Relaxed structures from a DFT study of SiClN(CH3)2 adsorbed on Si-terminated MnP-type RhSi(011) (axes b < a < c)

They can include metastable forms and reference structures, such as a clean host or a free molecule. Learned potentials proposed many of the starting structures, and made any amorphous part.

A slab (C2ClH6NRh48Si49), relaxed in rev-vdW-DF2 with the first 48 atoms held:
107
Lattice="13.2151 0 0 -5.5688 11.9845 0 0 0 25" pbc="T T F"
Si 12.645 1.027 6
Si 5.431 1.414 6
Si 7.949 4.023 6
Si 0.735 4.41 6
Si 3.253 7.019 6
Si 9.255 7.406 6
Si -1.443 10.016 6
Si 4.559 10.403 6
Rh 10.353 0.718 6.726
Rh 1.421 2.201 6.726
Rh 5.657 3.714 6.726
Rh 9.94 5.197 6.726
Rh 0.961 6.71 6.726
Rh 5.244 8.194 6.726
Rh -3.735 9.707 6.726
Rh 0.548 11.19 6.726
Rh 3.475 0.243 6.992
Rh 7.711 1.756 6.992
Rh -1.221 3.239 6.992
Rh 3.015 4.752 6.992
Rh 7.298 6.235 6.992
Rh -1.681 7.748 6.992
Rh 2.602 9.231 6.992
Rh 6.838 10.744 6.992
Si 3.701 2.543 7.718
Si 9.702 2.93 7.718
Si -0.995 5.539 7.718
Si 5.006 5.926 7.718
Si 7.524 8.535 7.718
Si 0.31 8.922 7.718
Si 2.828 11.531 7.718
Si -4.386 11.918 7.718
Si 0.161 2.173 8.795
Si 6.162 2.559 8.795
Si 8.68 5.169 8.795
Si 1.466 5.556 8.795
Si 3.984 8.165 8.795
Si -3.23 8.552 8.795
Si -0.712 11.161 8.795
Si 5.289 11.548 8.795
Rh 6.848 0.35 9.521
Rh 11.084 1.863 9.521
Rh 2.152 3.346 9.521
Rh 6.388 4.859 9.521
Rh -2.544 6.343 9.521
Rh 1.692 7.856 9.521
Rh 5.975 9.339 9.521
Rh -3.004 10.852 9.521
Rh 4.222 1.399 9.734
Rh 8.437 2.915 9.729
Rh -0.48 4.392 9.745
Rh 3.747 5.912 9.739
Rh 8.048 7.393 9.739
Rh -0.954 8.912 9.735
Rh 3.353 10.386 9.734
Rh 7.584 11.921 9.765
Si 9.103 0.723 10.471
Si 1.931 1.095 10.486
Si 4.434 3.704 10.494
Si 10.425 4.091 10.458
Si -0.272 6.711 10.474
Si 5.759 7.07 10.483
Si 8.246 9.696 10.504
Si 1.055 10.075 10.482
Si 11.672 0.767 11.618
Si 0.959 3.465 11.621
Si 5.61 0.471 11.669
Si 7.03 3.776 11.678
Si 9.445 6.449 11.667
Si 2.324 6.789 11.666
Si 4.756 9.424 11.653
Si -2.396 9.789 11.668
Rh 3.276 0.189 12.257
Rh 7.721 1.565 12.302
Rh -1.317 3.131 12.279
Rh 3.014 4.572 12.292
Rh 7.159 6.148 12.269
Rh -1.684 7.575 12.277
Rh 2.441 9.157 12.267
Rh 6.828 10.558 12.305
Rh 4.134 11.597 12.428
Rh 5.013 2.638 12.517
Rh 9.274 4.116 12.505
Rh 0.32 5.631 12.475
Rh 4.55 7.145 12.505
Rh 8.841 8.632 12.526
Rh -0.17 10.161 12.496
Rh 0.651 1.152 12.707
Si 5.256 4.939 13.047
Si -1.986 5.345 13.028
Si 0.547 7.942 13.029
Si 2.714 2.346 13.073
Si 6.537 8.323 13.065
Si -4.159 10.927 13.1
Si 1.832 11.33 13.051
Si 9.949 1.888 13.192
Si -0.695 2.196 14.306
H 5.618 11.581 14.882
N 10.789 1.685 14.965
H 10.204 3.672 15.472
C 10.739 0.327 15.571
H 9.691 0.048 15.763
C 10.164 2.661 15.901
H 9.11 2.381 16.05
Cl 0.099 3.202 15.964
H 11.297 0.33 16.521
H 10.693 2.653 16.863

A slab (C2ClH6NRh48Si49), relaxed in rev-vdW-DF2 with the first 48 atoms held:
107
Lattice="13.2151 0 0 -5.5688 11.9845 0 0 0 25" pbc="T T F"
Si 12.645 1.027 6
Si 5.431 1.414 6
Si 7.949 4.023 6
Si 0.735 4.41 6
Si 3.253 7.019 6
Si 9.255 7.406 6
Si -1.443 10.016 6
Si 4.559 10.403 6
Rh 10.353 0.718 6.726
Rh 1.421 2.201 6.726
Rh 5.657 3.714 6.726
Rh 9.94 5.197 6.726
Rh 0.961 6.71 6.726
Rh 5.244 8.194 6.726
Rh -3.735 9.707 6.726
Rh 0.548 11.19 6.726
Rh 3.475 0.243 6.992
Rh 7.711 1.756 6.992
Rh -1.221 3.239 6.992
Rh 3.015 4.752 6.992
Rh 7.298 6.235 6.992
Rh -1.681 7.748 6.992
Rh 2.602 9.231 6.992
Rh 6.838 10.744 6.992
Si 3.701 2.543 7.718
Si 9.702 2.93 7.718
Si -0.995 5.539 7.718
Si 5.006 5.926 7.718
Si 7.524 8.535 7.718
Si 0.31 8.922 7.718
Si 2.828 11.531 7.718
Si -4.386 11.918 7.718
Si 0.161 2.173 8.795
Si 6.162 2.559 8.795
Si 8.68 5.169 8.795
Si 1.466 5.556 8.795
Si 3.984 8.165 8.795
Si -3.23 8.552 8.795
Si -0.712 11.161 8.795
Si 5.289 11.548 8.795
Rh 6.848 0.35 9.521
Rh 11.084 1.863 9.521
Rh 2.152 3.346 9.521
Rh 6.388 4.859 9.521
Rh -2.544 6.343 9.521
Rh 1.692 7.856 9.521
Rh 5.975 9.339 9.521
Rh -3.004 10.852 9.521
Rh -0.471 4.389 9.737
Rh 3.744 5.929 9.728
Rh 8.046 7.389 9.722
Rh -0.946 8.916 9.74
Rh 3.348 10.386 9.736
Rh 7.571 11.91 9.736
Rh 4.24 1.423 9.765
Rh 8.434 2.893 9.784
Si 4.414 3.752 10.435
Si 9.128 0.695 10.491
Si 1.933 1.076 10.498
Si 10.457 4.078 10.486
Si -0.262 6.698 10.481
Si 5.75 7.083 10.49
Si 8.249 9.697 10.48
Si 1.07 10.06 10.48
Si 5.631 0.403 11.626
Si 7 3.815 11.628
Si 11.698 0.799 11.662
Si 0.941 3.453 11.669
Si 9.448 6.455 11.652
Si 2.339 6.76 11.681
Si 4.741 9.451 11.678
Si -2.388 9.781 11.67
Rh 7.155 6.164 12.224
Rh 3.307 0.137 12.292
Rh -1.369 3.165 12.278
Rh 3.054 4.539 12.274
Rh -1.673 7.57 12.268
Rh 2.456 9.14 12.271
Rh 6.821 10.571 12.262
Rh 4.971 2.52 12.447
Rh 0.711 1.163 12.512
Rh 9.24 4.164 12.505
Rh 0.331 5.622 12.498
Rh 4.556 7.123 12.526
Rh 8.829 8.624 12.495
Rh -0.144 10.135 12.5
Rh 4.104 11.662 12.526
Rh 7.632 1.662 12.598
Si -1.98 5.343 13.04
Si 0.56 7.92 13.041
Si 6.534 8.318 13.048
Si -4.16 10.922 13.048
Si 9.969 1.968 13.076
Si 2.7 2.325 13.089
Si 1.836 11.29 13.09
Si 5.302 4.91 13.176
Si 6.296 2.484 14.327
H 7.962 4.969 14.821
N 5.957 4.266 14.94
H 3.961 3.772 15.512
C 7.119 4.985 15.527
H 6.844 6.034 15.72
C 4.818 4.335 15.904
H 4.525 5.389 16.024
Cl 6.153 1.42 16.126
H 7.408 4.497 16.472
H 5.12 3.919 16.874

A slab (C2ClH6NRh48Si49), relaxed in rev-vdW-DF2 with the first 48 atoms held:
107
Lattice="13.2151 0 0 -5.5688 11.9845 0 0 0 25" pbc="T T F"
Si 12.645 1.027 6
Si 5.431 1.414 6
Si 7.949 4.023 6
Si 0.735 4.41 6
Si 3.253 7.019 6
Si 9.255 7.406 6
Si -1.443 10.016 6
Si 4.559 10.403 6
Rh 10.353 0.718 6.726
Rh 1.421 2.201 6.726
Rh 5.657 3.714 6.726
Rh 9.94 5.197 6.726
Rh 0.961 6.71 6.726
Rh 5.244 8.194 6.726
Rh -3.735 9.707 6.726
Rh 0.548 11.19 6.726
Rh 3.475 0.243 6.992
Rh 7.711 1.756 6.992
Rh -1.221 3.239 6.992
Rh 3.015 4.752 6.992
Rh 7.298 6.235 6.992
Rh -1.681 7.748 6.992
Rh 2.602 9.231 6.992
Rh 6.838 10.744 6.992
Si 3.701 2.543 7.718
Si 9.702 2.93 7.718
Si -0.995 5.539 7.718
Si 5.006 5.926 7.718
Si 7.524 8.535 7.718
Si 0.31 8.922 7.718
Si 2.828 11.531 7.718
Si -4.386 11.918 7.718
Si 0.161 2.173 8.795
Si 6.162 2.559 8.795
Si 8.68 5.169 8.795
Si 1.466 5.556 8.795
Si 3.984 8.165 8.795
Si -3.23 8.552 8.795
Si -0.712 11.161 8.795
Si 5.289 11.548 8.795
Rh 6.848 0.35 9.521
Rh 11.084 1.863 9.521
Rh 2.152 3.346 9.521
Rh 6.388 4.859 9.521
Rh -2.544 6.343 9.521
Rh 1.692 7.856 9.521
Rh 5.975 9.339 9.521
Rh -3.004 10.852 9.521
Rh 4.227 1.394 9.733
Rh 8.441 2.924 9.723
Rh -0.474 4.388 9.735
Rh 3.747 5.914 9.733
Rh 8.047 7.388 9.737
Rh -0.943 8.92 9.745
Rh 3.348 10.372 9.714
Rh 7.568 11.911 9.734
Si 9.129 0.708 10.431
Si 1.93 1.083 10.481
Si 4.428 3.7 10.476
Si 10.464 4.067 10.474
Si -0.265 6.699 10.485
Si 5.757 7.068 10.485
Si 8.248 9.7 10.48
Si 1.07 10.072 10.491
Si 6.998 3.824 11.632
Si 4.736 9.425 11.649
Si 5.646 0.405 11.684
Si 11.67 0.8 11.694
Si 0.906 3.447 11.668
Si 9.446 6.46 11.672
Si 2.312 6.765 11.667
Si -2.383 9.772 11.666
Rh 7.662 1.622 12.201
Rh 2.436 9.119 12.245
Rh 3.321 0.159 12.255
Rh -1.397 3.143 12.281
Rh 3.019 4.556 12.261
Rh 7.148 6.161 12.282
Rh -1.676 7.564 12.271
Rh 6.818 10.571 12.257
Rh 4.085 11.596 12.396
Rh 0.709 1.157 12.502
Rh 5.024 2.627 12.494
Rh 9.226 4.149 12.456
Rh 0.319 5.62 12.498
Rh 4.545 7.144 12.504
Rh 8.832 8.636 12.502
Rh -0.154 10.139 12.494
Si 2.716 2.328 13.034
Si 5.241 4.937 13.05
Si -1.99 5.316 13.043
Si 6.531 8.337 13.043
Si -4.155 10.937 13.033
Si 0.556 7.919 13.071
Si 9.908 1.916 13.156
Si 1.858 11.205 13.314
Si 7.615 1.192 14.478
N 9.397 1.657 15.026
H 4.527 11.639 15.154
H 8.923 3.718 15.273
C 10.14 0.583 15.741
H 11.194 0.882 15.848
C 9.481 2.927 15.796
H 10.537 3.228 15.866
Cl 6.407 1.98 15.991
H 9.696 0.419 16.735
H 9.058 2.788 16.801
